Relaxed structures: P6/mmm LaCu2(10-10) on Fm-3m NaF(100)

6 cells of LaCu2(10-10) on 10 of NaF(100), with [1-216] along [010]; the film is strained by +4.2% and +0.3% in the plane and −2.6% along its normal. The learned potential PET-MAD placed the film on the substrate, for up to three pairs of terminations. DFT then relaxed up to 6 Å on each side of the interface, with the rest of the substrate held and the rest of the film rigid, and the same atoms of each slab alone.

The interface (48 Cu, 80 F, 24 La and 80 Na atoms), relaxed in r2SCAN+rVV10:
232
Lattice="-6.4288 6.4288 0 -9.6432 -6.4288 0 0 0 44.8" pbc="T T F"
Na -8.035 -4.824 6.993
F -9.641 -3.216 6.957
F -6.427 -3.216 6.957
Na -11.25 -1.61 6.993
Na -8.035 -1.61 6.993
Na -4.821 -1.61 6.993
F -12.855 -0.002 6.957
F -9.641 -0.002 6.957
F -6.427 -0.002 6.957
F -3.212 -0.002 6.957
Na -11.25 1.604 6.993
Na -8.035 1.604 6.993
Na -4.821 1.604 6.993
Na -1.607 1.604 6.993
F -9.641 3.213 6.957
F -6.427 3.213 6.957
F -3.212 3.213 6.957
Na -8.035 4.819 6.993
Na -4.821 4.819 6.993
F -6.427 6.427 6.957
Na -9.637 -6.426 9.268
F -11.243 -4.818 9.273
F -8.028 -4.818 9.273
Na -12.852 -3.212 9.268
Na -9.637 -3.212 9.268
Na -6.423 -3.212 9.268
F -14.457 -1.604 9.273
F -11.243 -1.604 9.273
F -8.028 -1.604 9.273
F -4.814 -1.604 9.273
Na -12.852 0.003 9.268
Na -9.637 0.003 9.268
Na -6.423 0.003 9.268
Na -3.209 0.003 9.268
F -11.243 1.611 9.273
F -8.028 1.611 9.273
F -4.814 1.611 9.273
Na -9.637 3.217 9.268
Na -6.423 3.217 9.268
F -8.028 4.825 9.273
Na -8.036 -4.822 11.562
F -9.643 -3.214 11.562
F -6.429 -3.214 11.562
Na -11.25 -1.607 11.562
Na -8.036 -1.607 11.562
Na -4.822 -1.607 11.562
F -12.857 0 11.562
F -9.643 0 11.562
F -6.429 0 11.562
F -3.214 0 11.562
F 0 0 11.562
Na -11.25 1.607 11.562
Na -8.036 1.607 11.562
Na -4.822 1.607 11.562
Na -1.607 1.607 11.562
F -9.643 3.214 11.562
F -6.429 3.214 11.562
F -3.214 3.214 11.562
Na -8.036 4.822 11.562
Na -4.822 4.822 11.562
F -8.036 -4.822 13.835
Na -9.643 -3.214 13.835
Na -6.429 -3.214 13.835
F -11.25 -1.607 13.835
F -8.036 -1.607 13.835
F -4.822 -1.607 13.835
Na -12.857 0 13.835
Na -9.643 0 13.835
Na -6.429 0 13.835
Na -3.214 0 13.835
Na 0 0 13.835
F -11.25 1.607 13.835
F -8.036 1.607 13.835
F -4.822 1.607 13.835
F -1.607 1.607 13.835
Na -9.643 3.214 13.835
Na -6.429 3.214 13.835
Na -3.214 3.214 13.835
F -8.036 4.822 13.835
F -4.822 4.822 13.835
Na -8.036 -4.822 16.108
F -9.643 -3.214 16.108
F -6.429 -3.214 16.108
Na -11.25 -1.607 16.108
Na -8.036 -1.607 16.108
Na -4.822 -1.607 16.108
F -12.857 0 16.108
F -9.643 0 16.108
F -6.429 0 16.108
F -3.214 0 16.108
F 0 0 16.108
Na -11.25 1.607 16.108
Na -8.036 1.607 16.108
Na -4.822 1.607 16.108
Na -1.607 1.607 16.108
F -9.643 3.214 16.108
F -6.429 3.214 16.108
F -3.214 3.214 16.108
Na -8.036 4.822 16.108
Na -4.822 4.822 16.108
Na -9.638 -6.426 18.386
F -8.035 -4.819 18.373
Na -12.851 -3.212 18.412
Na -9.644 -3.213 18.401
Na -6.428 -3.209 18.386
F -11.252 -1.612 18.403
F -8.034 -1.601 18.403
F -4.823 -1.594 18.398
Na -12.857 -0.003 18.386
Na -9.642 0 18.4
Na -6.434 -0.001 18.411
Na -3.213 -0.002 18.4
F -11.25 1.607 18.372
F -8.025 1.61 18.402
F -4.821 1.608 18.39
F -1.617 1.606 18.405
Na -9.646 3.214 18.383
Na -6.428 3.219 18.399
F -8.035 4.823 18.384
F -4.819 4.81 18.399
Na -8.027 -4.821 20.64
F -0.001 0.002 20.646
Na -11.257 1.611 20.637
Na -4.82 1.609 20.625
F -9.638 3.217 20.64
Na -8.034 4.825 20.645
F -9.664 -3.216 20.686
F -6.437 -3.197 20.653
Na -14.451 -1.604 20.695
Na -11.252 -1.605 20.705
Na -8.032 -1.606 20.705
Na -4.833 -1.605 20.695
F -12.847 -0.012 20.652
F -9.62 0.006 20.683
F -3.253 0.03 20.732
Na -8.025 1.625 20.697
Na -1.615 1.592 20.703
F -6.387 3.189 20.729
F -6.413 0.037 20.774
F -3.227 3.181 20.776
F -8.033 -4.83 22.844
F -11.247 1.624 22.839
F -8.033 4.825 22.821
F -14.413 -1.617 22.936
F -4.868 -1.588 22.935
Na -16.033 -0.032 22.935
Na -9.675 3.253 22.918
Na -9.654 -3.299 22.974
Na -6.42 -3.258 22.982
F -11.205 -1.561 23
F -8.076 -1.645 23
Na -12.861 0.052 22.979
Na -9.629 0.091 22.967
F -7.973 1.636 22.995
F -1.667 1.582 23.005
Na -3.208 -0.106 23.109
Na -6.429 3.326 23.1
Na -12.826 -3.149 23.196
Na -6.454 -0.055 23.192
F -4.825 1.63 23.969
Cu -8.41 -1.963 25.188
Cu -10.873 -1.223 25.185
Cu -1.548 1.257 25.192
Cu -8.093 1.956 25.176
Cu -9.821 3.488 25.794
Cu -6.233 6.166 25.846
Cu -8.942 -4.233 26.123
Cu -2.634 -0.748 26.117
Cu -10.358 1.049 26.118
Cu -7.109 4.012 26.072
Cu -11.716 -3.156 26.293
Cu -7.555 -0.035 26.295
La -4.833 1.655 26.432
La -6.013 -2.733 27.148
La -13.248 -0.421 27.152
La -9.639 -1.582 27.745
La -1.192 0.746 27.982
La -8.473 2.516 27.975
Cu -5.855 4.274 28.315
Cu -3.83 -0.968 28.355
Cu -12.526 -3.057 28.543
Cu -6.744 -0.09 28.541
Cu -8.158 -4.334 28.57
Cu -11.13 1.18 28.575
Cu -3.496 1.223 29.641
Cu -6.163 2.076 29.632
Cu -15.066 -0.102 29.746
Cu -7.555 -2.183 29.767
Cu -11.729 -0.967 29.772
Cu -10.66 3.383 29.751
La -10.186 -3.715 31.007
La -5.364 -0.5 31.007
La -9.114 0.571 31.007
La -12.864 1.643 31.007
La -4.293 3.786 31.007
La -8.043 4.857 31.007
Cu -7.775 -2.109 32.23
Cu -11.525 -1.037 32.23
Cu -15.275 0.034 32.23
Cu -2.953 1.106 32.23
Cu -6.703 2.177 32.23
Cu -10.453 3.249 32.23
Cu -8.31 -4.251 33.396
Cu -12.06 -3.18 33.396
Cu -3.489 -1.037 33.396
Cu -7.239 0.034 33.396
Cu -10.989 1.106 33.396
Cu -6.167 4.32 33.396
La -5.904 -2.647 34.587
La -9.655 -1.576 34.587
La -13.405 -0.505 34.587
La -1.083 0.567 34.587
La -4.833 1.638 34.587
La -8.583 2.71 34.587
Cu -8.306 -4.256 35.84
Cu -12.056 -3.184 35.84
Cu -3.484 -1.041 35.84
Cu -7.234 0.03 35.84
Cu -10.984 1.102 35.84
Cu -6.163 4.316 35.84
Cu -7.771 -2.115 37.054
Cu -11.521 -1.043 37.054
Cu -15.272 0.028 37.054
Cu -2.95 1.1 37.054
Cu -6.7 2.171 37.054
Cu -10.45 3.243 37.054
La -10.183 -3.725 37.955
La -5.362 -0.511 37.955
La -9.112 0.561 37.955
La -12.862 1.632 37.955
La -4.29 3.775 37.955
La -8.04 4.846 37.955

The strained slab of P6/mmm LaCu2(10-10) alone (48 Cu and 24 La atoms), relaxed in r2SCAN+rVV10:
72
Lattice="-6.4288 6.4288 0 -9.6432 -6.4288 0 0 0 25.92" pbc="T T F"
Cu -9.543 -6.203 6.572
Cu -8.47 -1.925 6.57
Cu -10.823 -1.222 6.57
Cu -2.255 0.919 6.575
Cu -7.39 2.359 6.575
Cu -9.744 3.058 6.572
Cu -8.746 -4.123 7.524
Cu -11.611 -3.308 7.521
Cu -3.017 -1.175 7.527
Cu -7.681 0.16 7.522
Cu -10.543 0.977 7.523
Cu -6.637 4.458 7.524
La -5.892 -2.643 8.368
La -13.399 -0.503 8.367
La -4.824 1.641 8.372
La -9.646 -1.574 9.1
La -1.072 0.578 9.104
La -8.575 2.705 9.104
Cu -8.054 -4.342 9.877
Cu -12.305 -3.089 9.877
Cu -3.729 -0.948 9.878
Cu -6.989 -0.056 9.877
Cu -11.239 1.196 9.877
Cu -5.92 4.231 9.875
Cu -7.533 -2.204 11.074
Cu -11.762 -0.941 11.074
Cu -15.032 -0.062 11.073
Cu -3.19 1.202 11.075
Cu -6.461 2.082 11.074
Cu -10.691 3.345 11.074
La -10.184 -3.715 12.334
La -5.363 -0.501 12.334
La -9.113 0.571 12.334
La -12.863 1.642 12.334
La -4.291 3.785 12.334
La -8.041 4.857 12.334
Cu -7.774 -2.109 13.557
Cu -11.524 -1.038 13.557
Cu -15.274 0.034 13.557
Cu -2.952 1.105 13.557
Cu -6.702 2.177 13.557
Cu -10.452 3.248 13.557
Cu -8.309 -4.252 14.723
Cu -12.059 -3.18 14.723
Cu -3.487 -1.038 14.723
Cu -7.238 0.034 14.723
Cu -10.988 1.105 14.723
Cu -6.166 4.32 14.723
La -5.903 -2.648 15.913
La -9.653 -1.576 15.913
La -13.404 -0.505 15.913
La -1.082 0.566 15.913
La -4.832 1.638 15.913
La -8.582 2.709 15.913
Cu -8.305 -4.256 17.166
Cu -12.055 -3.185 17.166
Cu -3.483 -1.042 17.166
Cu -7.233 0.03 17.166
Cu -10.983 1.101 17.166
Cu -6.162 4.316 17.166
Cu -7.77 -2.115 18.381
Cu -11.52 -1.044 18.381
Cu -15.27 0.028 18.381
Cu -2.949 1.099 18.381
Cu -6.699 2.171 18.381
Cu -10.449 3.242 18.381
La -10.182 -3.726 19.281
La -5.361 -0.511 19.281
La -9.111 0.56 19.281
La -12.861 1.632 19.281
La -4.289 3.775 19.281
La -8.039 4.846 19.281

The interface (48 Cu, 80 F, 24 La and 80 Na atoms), relaxed in r2SCAN+rVV10:
232
Lattice="-6.4288 6.4288 0 -9.6432 -6.4288 0 0 0 44.8" pbc="T T F"
Na -8.035 -4.824 6.588
F -9.641 -3.216 6.551
F -6.427 -3.216 6.551
Na -11.25 -1.61 6.588
Na -8.035 -1.61 6.588
Na -4.821 -1.61 6.588
F -12.855 -0.002 6.551
F -9.641 -0.002 6.551
F -6.427 -0.002 6.551
F -3.212 -0.002 6.551
Na -11.25 1.604 6.588
Na -8.035 1.604 6.588
Na -4.821 1.604 6.588
Na -1.607 1.604 6.588
F -9.641 3.213 6.551
F -6.427 3.213 6.551
F -3.212 3.213 6.551
Na -8.035 4.819 6.588
Na -4.821 4.819 6.588
F -6.427 6.427 6.551
Na -9.637 -6.426 8.862
F -11.243 -4.818 8.868
F -8.028 -4.818 8.868
Na -12.852 -3.212 8.862
Na -9.637 -3.212 8.862
Na -6.423 -3.212 8.862
F -14.457 -1.604 8.868
F -11.243 -1.604 8.868
F -8.028 -1.604 8.868
F -4.814 -1.604 8.868
Na -12.852 0.003 8.862
Na -9.637 0.003 8.862
Na -6.423 0.003 8.862
Na -3.209 0.003 8.862
F -11.243 1.611 8.868
F -8.028 1.611 8.868
F -4.814 1.611 8.868
Na -9.637 3.217 8.862
Na -6.423 3.217 8.862
F -8.028 4.825 8.868
Na -8.036 -4.822 11.156
F -9.643 -3.214 11.156
F -6.429 -3.214 11.156
Na -11.25 -1.607 11.156
Na -8.036 -1.607 11.156
Na -4.822 -1.607 11.156
F -12.857 0 11.156
F -9.643 0 11.156
F -6.429 0 11.156
F -3.214 0 11.156
F 0 0 11.156
Na -11.25 1.607 11.156
Na -8.036 1.607 11.156
Na -4.822 1.607 11.156
Na -1.607 1.607 11.156
F -9.643 3.214 11.156
F -6.429 3.214 11.156
F -3.214 3.214 11.156
Na -8.036 4.822 11.156
Na -4.822 4.822 11.156
F -8.036 -4.822 13.429
Na -9.643 -3.214 13.429
Na -6.429 -3.214 13.429
F -11.25 -1.607 13.429
F -8.036 -1.607 13.429
F -4.822 -1.607 13.429
Na -12.857 0 13.429
Na -9.643 0 13.429
Na -6.429 0 13.429
Na -3.214 0 13.429
Na 0 0 13.429
F -11.25 1.607 13.429
F -8.036 1.607 13.429
F -4.822 1.607 13.429
F -1.607 1.607 13.429
Na -9.643 3.214 13.429
Na -6.429 3.214 13.429
Na -3.214 3.214 13.429
F -8.036 4.822 13.429
F -4.822 4.822 13.429
Na -8.036 -4.822 15.702
F -9.643 -3.214 15.702
F -6.429 -3.214 15.702
Na -11.25 -1.607 15.702
Na -8.036 -1.607 15.702
Na -4.822 -1.607 15.702
F -12.857 0 15.702
F -9.643 0 15.702
F -6.429 0 15.702
F -3.214 0 15.702
F 0 0 15.702
Na -11.25 1.607 15.702
Na -8.036 1.607 15.702
Na -4.822 1.607 15.702
Na -1.607 1.607 15.702
F -9.643 3.214 15.702
F -6.429 3.214 15.702
F -3.214 3.214 15.702
Na -8.036 4.822 15.702
Na -4.822 4.822 15.702
F -11.244 -1.628 17.942
Na -9.645 -0.001 17.922
F -8.047 1.63 17.939
F -8.033 -4.841 18.021
Na -9.628 -3.241 18.007
Na -6.43 -3.215 18.008
F -8.03 -1.613 17.958
F -4.828 -1.587 18.018
Na -12.863 -0.014 17.99
Na -6.428 0.014 17.981
F -11.26 1.611 17.962
F -4.82 1.616 17.996
F -1.599 1.592 18.037
Na -9.664 3.241 18.006
Na -6.438 3.23 17.993
Na -3.211 3.203 17.993
F -8.049 4.84 18.036
F -4.829 4.816 18.003
Na -3.218 0.01 18.051
Na -6.429 6.421 18.055
F -9.646 -0.003 20.108
Na -11.211 -1.642 20.169
Na -8.015 -1.597 20.216
F -6.42 0.055 20.235
Na -11.276 1.591 20.225
Na -8.087 1.643 20.162
F -9.581 -3.27 20.309
F -12.824 -3.237 20.261
F -6.429 -3.217 20.303
F -12.879 -0.055 20.257
Na -4.819 1.645 20.305
F -6.477 3.245 20.262
F -9.713 3.273 20.307
Na -4.838 4.787 20.328
Na -8.01 -4.872 20.383
Na -11.207 -4.83 20.405
Na -4.854 -1.554 20.377
F -3.212 0.033 20.446
Na -8.091 4.838 20.402
F -6.44 6.402 20.462
F -11.124 -1.655 22.329
Na -9.642 -0.01 22.304
F -8.181 1.647 22.32
F -7.947 -1.507 22.409
F -11.331 1.497 22.422
Na -12.734 -3.171 22.516
Na -6.524 0.207 22.512
Na -6.585 3.165 22.522
Na -6.422 -3.214 22.613
Na -12.768 -0.206 22.556
F -4.827 1.766 22.57
F -4.848 4.658 22.628
Na -9.456 -3.095 22.688
Na -9.836 3.101 22.681
F -7.883 -4.952 22.892
F -11.1 -4.726 22.933
F -4.984 -1.462 22.868
Na -3.299 0.133 22.912
F -8.215 4.745 22.935
Na -6.377 6.314 22.931
La -5.827 -1.138 25.514
La -13.557 1.217 25.525
La -4.856 3.278 25.462
La -10.882 -4.301 25.575
La -8.491 4.373 25.578
La -9.695 0.053 25.69
Cu -12.183 -1.522 26.435
Cu -3.56 0.569 26.443
Cu -7.188 1.612 26.428
Cu -6.184 5.948 26.447
Cu -8.388 -2.636 26.451
Cu -11.006 2.726 26.454
Cu -8.929 -4.761 27.743
Cu -4.045 -1.576 27.738
Cu -7.78 -0.513 27.711
Cu -11.61 0.604 27.72
Cu -3.081 2.752 27.723
Cu -6.661 3.762 27.723
La -14 -1.007 28.942
La -5.406 1.104 28.934
La -6.491 -3.165 28.958
La -10.256 -2.083 28.957
La -1.669 0.046 28.992
La -9.151 2.18 28.958
Cu -8.909 -4.768 30.183
Cu -4.079 -1.562 30.181
Cu -7.829 -0.489 30.167
Cu -11.586 0.59 30.172
Cu -3.019 2.732 30.171
Cu -6.752 3.795 30.17
Cu -8.369 -2.628 31.324
Cu -12.119 -1.557 31.324
Cu -3.547 0.586 31.324
Cu -7.298 1.657 31.324
Cu -11.048 2.729 31.324
Cu -6.226 5.943 31.324
La -10.78 -4.234 32.547
La -5.959 -1.02 32.547
La -9.709 0.051 32.547
La -13.459 1.123 32.547
La -4.887 3.266 32.547
La -8.637 4.337 32.547
Cu -8.369 -2.629 33.77
Cu -12.119 -1.557 33.77
Cu -3.548 0.586 33.77
Cu -7.298 1.657 33.77
Cu -11.048 2.729 33.77
Cu -6.226 5.943 33.77
Cu -8.906 -4.772 34.93
Cu -4.085 -1.558 34.93
Cu -7.835 -0.486 34.93
Cu -11.585 0.585 34.93
Cu -3.013 2.728 34.93
Cu -6.763 3.8 34.93
La -6.492 -3.163 36.14
La -10.242 -2.092 36.14
La -13.993 -1.02 36.14
La -1.671 0.051 36.14
La -5.421 1.123 36.14
La -9.171 2.194 36.14
Cu -8.906 -4.779 37.366
Cu -4.084 -1.565 37.366
Cu -7.834 -0.493 37.366
Cu -11.584 0.578 37.366
Cu -3.013 2.721 37.366
Cu -6.763 3.793 37.366
Cu -8.369 -2.636 38.333
Cu -12.119 -1.564 38.333
Cu -3.548 0.579 38.333
Cu -7.298 1.65 38.333
Cu -11.048 2.722 38.333
Cu -6.226 5.936 38.333

The strained slab of P6/mmm LaCu2(10-10) alone (48 Cu and 24 La atoms), relaxed in r2SCAN+rVV10:
72
Lattice="-6.4288 6.4288 0 -9.6432 -6.4288 0 0 0 25.92" pbc="T T F"
La -10.786 -4.241 6.551
La -5.964 -1.027 6.551
La -9.714 0.045 6.551
La -13.464 1.116 6.551
La -4.893 3.259 6.551
La -8.643 4.331 6.551
Cu -8.374 -2.633 7.482
Cu -12.124 -1.561 7.482
Cu -3.553 0.582 7.482
Cu -7.303 1.653 7.482
Cu -11.053 2.725 7.482
Cu -6.231 5.939 7.482
Cu -8.909 -4.775 8.713
Cu -4.088 -1.56 8.713
Cu -7.838 -0.489 8.713
Cu -11.588 0.582 8.713
Cu -3.016 2.725 8.713
Cu -6.766 3.797 8.713
La -6.5 -3.166 9.952
La -10.25 -2.095 9.952
La -14 -1.023 9.952
La -1.678 0.048 9.952
La -5.428 1.12 9.952
La -9.178 2.191 9.952
Cu -8.91 -4.771 11.165
Cu -4.088 -1.557 11.165
Cu -7.838 -0.485 11.165
Cu -11.588 0.586 11.165
Cu -3.017 2.729 11.165
Cu -6.767 3.801 11.165
Cu -8.373 -2.627 12.314
Cu -12.123 -1.556 12.314
Cu -3.552 0.587 12.314
Cu -7.302 1.659 12.314
Cu -11.052 2.73 12.314
Cu -6.23 5.944 12.314
La -10.784 -4.233 13.537
La -5.963 -1.019 13.537
La -9.713 0.053 13.537
La -13.463 1.124 13.537
La -4.891 3.267 13.537
La -8.642 4.338 13.537
Cu -8.374 -2.627 14.76
Cu -12.124 -1.556 14.76
Cu -3.552 0.587 14.76
Cu -7.302 1.658 14.76
Cu -11.052 2.73 14.76
Cu -6.231 5.944 14.76
Cu -8.911 -4.771 15.921
Cu -4.089 -1.556 15.921
Cu -7.839 -0.485 15.921
Cu -11.589 0.587 15.921
Cu -3.018 2.729 15.921
Cu -6.768 3.801 15.921
La -6.497 -3.162 17.13
La -10.247 -2.091 17.13
La -13.997 -1.019 17.13
La -1.675 0.052 17.13
La -5.425 1.124 17.13
La -9.175 2.195 17.13
Cu -8.91 -4.778 18.356
Cu -4.088 -1.564 18.356
Cu -7.838 -0.492 18.356
Cu -11.589 0.579 18.356
Cu -3.017 2.722 18.356
Cu -6.767 3.794 18.356
Cu -8.373 -2.634 19.323
Cu -12.124 -1.563 19.323
Cu -3.552 0.58 19.323
Cu -7.302 1.652 19.323
Cu -11.052 2.723 19.323
Cu -6.231 5.937 19.323

The interface (48 Cu, 80 F, 24 La and 80 Na atoms), relaxed in r2SCAN+rVV10:
232
Lattice="-6.4288 6.4288 0 -9.6432 -6.4288 0 0 0 44.8" pbc="T T F"
Na -8.035 -4.824 6.792
F -9.641 -3.216 6.755
F -6.427 -3.216 6.755
Na -11.25 -1.61 6.792
Na -8.035 -1.61 6.792
Na -4.821 -1.61 6.792
F -12.855 -0.002 6.755
F -9.641 -0.002 6.755
F -6.427 -0.002 6.755
F -3.212 -0.002 6.755
Na -11.25 1.604 6.792
Na -8.035 1.604 6.792
Na -4.821 1.604 6.792
Na -1.607 1.604 6.792
F -9.641 3.213 6.755
F -6.427 3.213 6.755
F -3.212 3.213 6.755
Na -8.035 4.819 6.792
Na -4.821 4.819 6.792
F -6.427 6.427 6.755
Na -9.637 -6.426 9.066
F -11.243 -4.818 9.072
F -8.028 -4.818 9.072
Na -12.852 -3.212 9.066
Na -9.637 -3.212 9.066
Na -6.423 -3.212 9.066
F -14.457 -1.604 9.072
F -11.243 -1.604 9.072
F -8.028 -1.604 9.072
F -4.814 -1.604 9.072
Na -12.852 0.003 9.066
Na -9.637 0.003 9.066
Na -6.423 0.003 9.066
Na -3.209 0.003 9.066
F -11.243 1.611 9.072
F -8.028 1.611 9.072
F -4.814 1.611 9.072
Na -9.637 3.217 9.066
Na -6.423 3.217 9.066
F -8.028 4.825 9.072
Na -8.036 -4.822 11.36
F -9.643 -3.214 11.36
F -6.429 -3.214 11.36
Na -11.25 -1.607 11.36
Na -8.036 -1.607 11.36
Na -4.822 -1.607 11.36
F -12.857 0 11.36
F -9.643 0 11.36
F -6.429 0 11.36
F -3.214 0 11.36
F 0 0 11.36
Na -11.25 1.607 11.36
Na -8.036 1.607 11.36
Na -4.822 1.607 11.36
Na -1.607 1.607 11.36
F -9.643 3.214 11.36
F -6.429 3.214 11.36
F -3.214 3.214 11.36
Na -8.036 4.822 11.36
Na -4.822 4.822 11.36
F -8.036 -4.822 13.633
Na -9.643 -3.214 13.633
Na -6.429 -3.214 13.633
F -11.25 -1.607 13.633
F -8.036 -1.607 13.633
F -4.822 -1.607 13.633
Na -12.857 0 13.633
Na -9.643 0 13.633
Na -6.429 0 13.633
Na -3.214 0 13.633
Na 0 0 13.633
F -11.25 1.607 13.633
F -8.036 1.607 13.633
F -4.822 1.607 13.633
F -1.607 1.607 13.633
Na -9.643 3.214 13.633
Na -6.429 3.214 13.633
Na -3.214 3.214 13.633
F -8.036 4.822 13.633
F -4.822 4.822 13.633
Na -8.036 -4.822 15.906
F -9.643 -3.214 15.906
F -6.429 -3.214 15.906
Na -11.25 -1.607 15.906
Na -8.036 -1.607 15.906
Na -4.822 -1.607 15.906
F -12.857 0 15.906
F -9.643 0 15.906
F -6.429 0 15.906
F -3.214 0 15.906
F 0 0 15.906
Na -11.25 1.607 15.906
Na -8.036 1.607 15.906
Na -4.822 1.607 15.906
Na -1.607 1.607 15.906
F -9.643 3.214 15.906
F -6.429 3.214 15.906
F -3.214 3.214 15.906
Na -8.036 4.822 15.906
Na -4.822 4.822 15.906
Na -9.643 -6.428 18.209
F -8.037 -4.828 18.183
Na -9.637 -3.213 18.203
Na -6.429 -3.213 18.187
F -11.257 -1.614 18.2
F -8.03 -1.6 18.192
F -4.818 -1.598 18.199
Na -12.858 -0.001 18.194
Na -9.639 -0.004 18.2
Na -6.431 -0.001 18.211
Na -3.2 -0.011 18.214
F -11.246 1.605 18.175
F -8.029 1.607 18.198
F -4.813 1.599 18.189
F -1.611 1.608 18.21
Na -9.637 3.218 18.206
Na -6.43 3.209 18.196
Na -3.21 3.209 18.21
F -8.025 4.82 18.21
F -4.819 4.81 18.185
F -6.423 -3.208 20.441
Na -11.248 1.613 20.433
Na -4.816 1.587 20.434
Na -4.847 4.802 20.432
Na -11.238 -4.831 20.511
Na -8.037 -4.809 20.472
F -9.649 -3.214 20.473
Na -11.248 -1.625 20.491
Na -8.029 -1.611 20.494
Na -4.811 -1.609 20.487
F -16.037 -0.029 20.518
F -12.885 -0.043 20.481
F -9.612 0.022 20.478
F -3.22 0.014 20.531
Na -8.022 1.64 20.486
F -9.601 3.209 20.5
F -6.376 3.171 20.488
Na -7.996 4.801 20.538
F -6.43 0.064 20.572
F -3.288 3.201 20.59
F -11.18 1.625 22.6
F -8.031 -4.861 22.675
F -11.311 -1.629 22.695
F -8.051 -1.557 22.708
F -4.817 -1.55 22.67
F -1.652 1.576 22.704
F -7.862 4.75 22.746
Na -6.391 -3.227 22.787
Na -9.739 -0.066 22.779
Na -12.794 0.083 22.786
Na -9.65 -6.359 22.906
Na -12.804 -3.246 22.935
Na -9.629 -3.224 22.887
Na -6.426 -0.049 22.915
Na -9.683 3.272 22.866
Na -3.1 -0.133 22.983
F -8.108 1.53 23.53
F -14.227 -1.584 23.795
F -4.919 1.465 23.869
Na -6.483 3.38 23.852
Cu -7.395 -1.754 25.25
Cu -7.54 -4.363 25.375
Cu -11.656 0.96 25.435
Cu -11.614 -4.171 25.486
Cu -9.159 4.467 25.676
La -8.676 1.289 25.917
La -13.279 -1.272 26.117
La -4.651 0.863 26.273
La -5.411 -3.043 26.88
La -9.557 -2.542 26.911
La -0.746 -0.065 26.9
Cu -7.543 3.404 27.21
Cu -7.073 -0.68 27.526
Cu -10.904 0.352 27.64
Cu -7.831 -5.01 27.698
Cu -2.693 2.682 27.71
Cu -5.281 3.479 27.709
Cu -3.069 -1.657 27.971
Cu -6.606 1.526 28.645
Cu -9.802 2.436 28.794
Cu -7.462 -2.791 28.941
Cu -11.504 -1.69 28.892
Cu -14.7 -0.733 28.872
Cu -2.742 0.544 28.917
La -8.818 -0.142 30.048
La -12.476 1.002 30.143
La -9.855 -4.431 30.172
La -5.059 -1.089 30.177
La -7.659 4.151 30.209
La -3.973 3.101 30.27
Cu -7.431 -2.782 31.34
Cu -11.181 -1.71 31.34
Cu -14.932 -0.639 31.34
Cu -2.61 0.432 31.34
Cu -6.36 1.504 31.34
Cu -10.11 2.575 31.34
Cu -7.967 -4.925 32.506
Cu -11.717 -3.853 32.506
Cu -3.145 -1.71 32.506
Cu -6.895 -0.639 32.506
Cu -10.646 0.433 32.506
Cu -5.824 3.647 32.506
La -5.556 -3.316 33.729
La -9.306 -2.245 33.729
La -13.057 -1.173 33.729
La -0.735 -0.102 33.729
La -4.485 0.97 33.729
La -8.235 2.041 33.729
Cu -7.965 -4.923 34.968
Cu -11.715 -3.851 34.968
Cu -3.144 -1.708 34.968
Cu -6.894 -0.637 34.968
Cu -10.644 0.435 34.968
Cu -5.822 3.649 34.968
Cu -7.431 -2.781 36.071
Cu -11.181 -1.71 36.071
Cu -14.931 -0.639 36.071
Cu -2.609 0.433 36.071
Cu -6.359 1.504 36.071
Cu -10.109 2.576 36.071
La -9.849 -4.395 37.316
La -5.027 -1.181 37.316
La -8.777 -0.109 37.316
La -12.527 0.962 37.316
La -3.956 3.105 37.316
La -7.706 4.177 37.316
Cu -7.44 -2.791 38.418
Cu -11.19 -1.72 38.418
Cu -14.94 -0.648 38.418
Cu -2.619 0.423 38.418
Cu -6.369 1.494 38.418
Cu -10.119 2.566 38.418

The strained slab of P6/mmm LaCu2(10-10) alone (48 Cu and 24 La atoms), relaxed in r2SCAN+rVV10:
72
Lattice="-6.4288 6.4288 0 -9.6432 -6.4288 0 0 0 26.88" pbc="T T F"
Cu -8.496 -4.935 6.937
Cu -10.992 -4.299 6.938
Cu -7.427 -0.65 6.934
Cu -9.923 -0.009 6.937
Cu -6.352 3.639 6.937
Cu -8.847 4.279 6.937
La -5.458 -3.54 7.862
La -12.958 -1.398 7.861
La -4.385 0.744 7.862
La -9.208 -2.471 8.413
La -0.634 -0.329 8.416
La -8.136 1.815 8.412
Cu -11.827 -4.006 9.178
Cu -3.253 -1.865 9.178
Cu -6.591 -0.93 9.177
Cu -10.755 0.28 9.177
Cu -14.089 1.213 9.178
Cu -5.516 3.354 9.178
Cu -7.106 -3.078 10.373
Cu -11.311 -1.856 10.373
Cu -14.603 -0.937 10.374
Cu -2.737 0.286 10.373
Cu -6.034 1.206 10.373
Cu -10.237 2.429 10.372
La -9.742 -4.609 11.63
La -8.672 -0.323 11.629
La -7.599 3.961 11.629
La -4.921 -1.395 11.66
La -12.421 0.749 11.661
La -3.85 2.89 11.661
Cu -7.332 -3 12.828
Cu -11.082 -1.928 12.828
Cu -14.832 -0.857 12.828
Cu -2.51 0.215 12.828
Cu -6.26 1.286 12.828
Cu -10.011 2.358 12.828
Cu -7.867 -5.142 13.995
Cu -11.617 -4.071 13.995
Cu -3.046 -1.928 13.995
Cu -6.796 -0.857 13.995
Cu -10.546 0.215 13.995
Cu -5.724 3.429 13.995
La -5.457 -3.534 15.218
La -9.207 -2.463 15.218
La -12.957 -1.391 15.218
La -0.635 -0.32 15.218
La -4.385 0.752 15.218
La -8.136 1.823 15.218
Cu -7.866 -5.141 16.456
Cu -11.616 -4.069 16.456
Cu -3.044 -1.926 16.456
Cu -6.794 -0.855 16.456
Cu -10.544 0.217 16.456
Cu -5.723 3.431 16.456
Cu -7.331 -2.999 17.559
Cu -11.081 -1.928 17.559
Cu -14.831 -0.856 17.559
Cu -2.51 0.215 17.559
Cu -6.26 1.286 17.559
Cu -10.01 2.358 17.559
La -9.749 -4.613 18.805
La -4.928 -1.399 18.805
La -8.678 -0.327 18.805
La -12.428 0.744 18.805
La -3.856 2.887 18.805
La -7.606 3.959 18.805
Cu -7.341 -3.009 19.906
Cu -11.091 -1.938 19.906
Cu -14.841 -0.866 19.906
Cu -2.519 0.205 19.906
Cu -6.269 1.277 19.906
Cu -10.019 2.348 19.906
